Relaxed structures: I4/mmm La2BiO2(101) on R-3m Cs2O(0001)

2 cells of La2BiO2(101) on 4 of Cs2O(0001), with [010] along [1-210]; the film is strained by +2.4% and −2.1% in the plane and −0.2% along its normal. The learned potential PET-MAD placed the film on the substrate, for up to three pairs of terminations. DFT then relaxed up to 6 Å on each side of the interface, with the rest of the substrate held and the rest of the film rigid, and the same atoms of each slab alone.

The interface (6 Bi, 24 Cs, 12 La and 24 O atoms), relaxed in r2SCAN+rVV10:
66
Lattice="4.1547 0 0 0 14.3922 0 0 0 43.2" pbc="T T F"
Cs 0.005 0.002 7.21
Cs 2.083 3.6 7.21
Cs 0.005 7.198 7.21
Cs 2.083 10.796 7.21
O 4.153 2.414 8.76
O 2.076 6.012 8.76
O 4.153 9.61 8.76
O 2.076 13.208 8.76
Cs 2.085 1.201 10.227
Cs 0.007 4.799 10.227
Cs 2.085 8.397 10.227
Cs 0.007 11.995 10.227
Cs 0 2.399 13.542
Cs 2.077 5.997 13.542
Cs 0 9.595 13.542
Cs 2.077 13.193 13.542
O 2.077 1.199 15.059
O 0 4.797 15.059
O 2.077 8.395 15.059
O 0 11.993 15.059
Cs 0 0 16.576
Cs 2.077 3.598 16.576
Cs 0 7.196 16.576
Cs 2.077 10.794 16.576
Cs 4.072 4.816 19.827
Cs 2.037 8.377 19.832
Cs 2.116 1.143 19.878
Cs 0.082 12.025 19.882
O 1.993 3.583 21.245
O 4.071 7.204 21.302
O 2.155 10.77 21.281
O 0.088 0.005 21.38
Cs 4.136 2.425 22.816
Cs 0.01 9.565 22.818
Cs 1.923 5.954 22.885
Cs 2.245 13.138 22.967
Bi 0.854 0.371 26.169
Bi 2.941 7.576 26.17
O 0.86 4.067 26.258
O 2.937 11.271 26.262
La 2.936 3.078 26.512
La 0.861 10.283 26.512
La 0.859 5.613 27.985
La 2.937 12.811 27.992
O 2.936 4.448 28.342
O 0.86 11.645 28.347
Bi 0.854 1.218 29.048
Bi 2.942 8.415 29.049
O 0.859 5.02 30.302
O 2.937 12.214 30.306
La 2.935 3.88 30.613
La 0.86 11.074 30.616
La 0.86 6.857 31.715
La 2.938 14.053 31.715
O 2.936 5.735 32.121
O 0.859 12.931 32.121
Bi 0.853 2.449 33.453
Bi 2.93 9.646 33.453
O 0.859 6.23 34.067
O 2.936 13.426 34.067
La 2.936 5.119 34.327
La 0.859 12.315 34.327
La 2.939 0.641 35.586
La 0.862 7.837 35.586
O 2.938 6.841 35.992
O 0.86 14.037 35.992

The strained slab of I4/mmm La2BiO2(101) alone (6 Bi, 12 La and 12 O atoms), relaxed in r2SCAN+rVV10:
30
Lattice="4.1547 0 0 0 14.3922 0 0 0 23.04" pbc="T T F"
Bi 0.86 0.429 6.589
Bi 2.937 7.625 6.589
O 0.86 4.136 6.713
O 2.937 11.331 6.714
La 2.937 3.174 6.874
La 0.86 10.37 6.874
La 0.86 5.654 8.435
La 2.937 12.85 8.434
O 2.937 4.476 8.768
O 0.86 11.672 8.768
Bi 0.86 1.252 9.46
Bi 2.937 8.448 9.46
O 0.86 5.029 10.741
O 2.937 12.226 10.74
La 2.937 3.891 11.033
La 0.86 11.087 11.033
La 0.861 6.861 12.153
La 2.938 14.057 12.153
O 2.937 5.738 12.559
O 0.859 12.934 12.559
Bi 0.854 2.453 13.89
Bi 2.931 9.649 13.89
O 0.859 6.234 14.505
O 2.936 13.43 14.505
La 2.937 5.122 14.765
La 0.859 12.319 14.765
La 2.94 0.645 16.024
La 0.862 7.841 16.024
O 2.938 6.844 16.43
O 0.861 14.04 16.43

The interface (6 Bi, 24 Cs, 12 La and 24 O atoms), relaxed in r2SCAN+rVV10:
66
Lattice="4.1547 0 0 0 14.3922 0 0 0 43.2" pbc="T T F"
Cs 0.005 0.002 7.405
Cs 2.083 3.6 7.405
Cs 0.005 7.198 7.405
Cs 2.083 10.796 7.405
O 4.153 2.414 8.956
O 2.076 6.012 8.956
O 4.153 9.61 8.956
O 2.076 13.208 8.956
Cs 2.085 1.201 10.422
Cs 0.007 4.799 10.422
Cs 2.085 8.397 10.422
Cs 0.007 11.995 10.422
Cs 0 2.399 13.737
Cs 2.077 5.997 13.737
Cs 0 9.595 13.737
Cs 2.077 13.193 13.737
O 2.077 1.199 15.254
O 0 4.797 15.254
O 2.077 8.395 15.254
O 0 11.993 15.254
Cs 0 0 16.771
Cs 2.077 3.598 16.771
Cs 0 7.196 16.771
Cs 2.077 10.794 16.771
Cs 4.096 11.916 19.766
Cs 2.013 7.78 20.275
Cs 1.994 1.455 20.438
O 2.011 10.509 21.045
O 4.074 0.009 21.409
O 4.084 7.157 22.169
Cs 4.042 4.397 22.366
Cs 1.991 12.87 22.707
Cs 4.083 9.78 22.776
O 1.958 3.123 23.963
Cs 4.045 1.164 24.097
Cs 1.989 7.021 24.13
O 4.019 5.126 25.702
O 1.918 12.233 25.746
La 1.94 3.88 26.041
La 3.999 11.152 26.293
La 4.012 6.635 27.503
La 1.921 13.899 27.57
O 1.934 5.601 27.754
O 3.998 12.767 27.771
Bi 1.922 9.391 28.34
Bi 4.003 2.136 28.426
O 4.007 5.942 29.704
O 1.923 13.113 29.706
La 1.929 4.81 29.987
La 4 11.994 30.07
La 1.925 0.531 31.273
La 4.002 7.727 31.273
O 1.926 6.621 31.535
O 4.003 13.817 31.535
Bi 4.004 3.238 32.745
Bi 1.926 10.434 32.745
O 4.004 7.128 33.524
O 1.927 14.324 33.524
La 1.924 5.976 33.858
La 4.001 13.172 33.858
La 1.924 1.299 35.395
La 4.002 8.495 35.395
O 4.002 0.33 35.541
O 1.925 7.526 35.541
Bi 3.996 4.018 35.661
Bi 1.919 11.214 35.661

The strained slab of I4/mmm La2BiO2(101) alone (6 Bi, 12 La and 12 O atoms), relaxed in r2SCAN+rVV10:
30
Lattice="4.1547 0 0 0 14.3922 0 0 0 23.04" pbc="T T F"
O 3.912 4.792 6.639
O 1.835 11.989 6.639
La 1.835 3.783 7.067
La 3.912 10.98 7.067
La 3.912 6.558 8.28
La 1.835 13.755 8.28
O 1.835 5.447 8.534
O 3.912 12.643 8.534
Bi 3.912 2.05 9.249
Bi 1.835 9.246 9.249
O 3.912 5.871 10.463
O 1.835 13.067 10.463
La 1.835 4.743 10.842
La 3.912 11.94 10.842
La 1.834 0.478 12.047
La 3.911 7.674 12.047
O 1.835 6.568 12.31
O 3.912 13.764 12.31
Bi 3.913 3.185 13.52
Bi 1.835 10.381 13.52
O 3.913 7.075 14.299
O 1.836 14.271 14.299
La 1.833 5.923 14.632
La 3.91 13.119 14.632
La 1.833 1.246 16.17
La 3.911 8.442 16.17
O 3.911 0.277 16.316
O 1.834 7.473 16.316
Bi 3.905 3.965 16.436
Bi 1.828 11.161 16.436
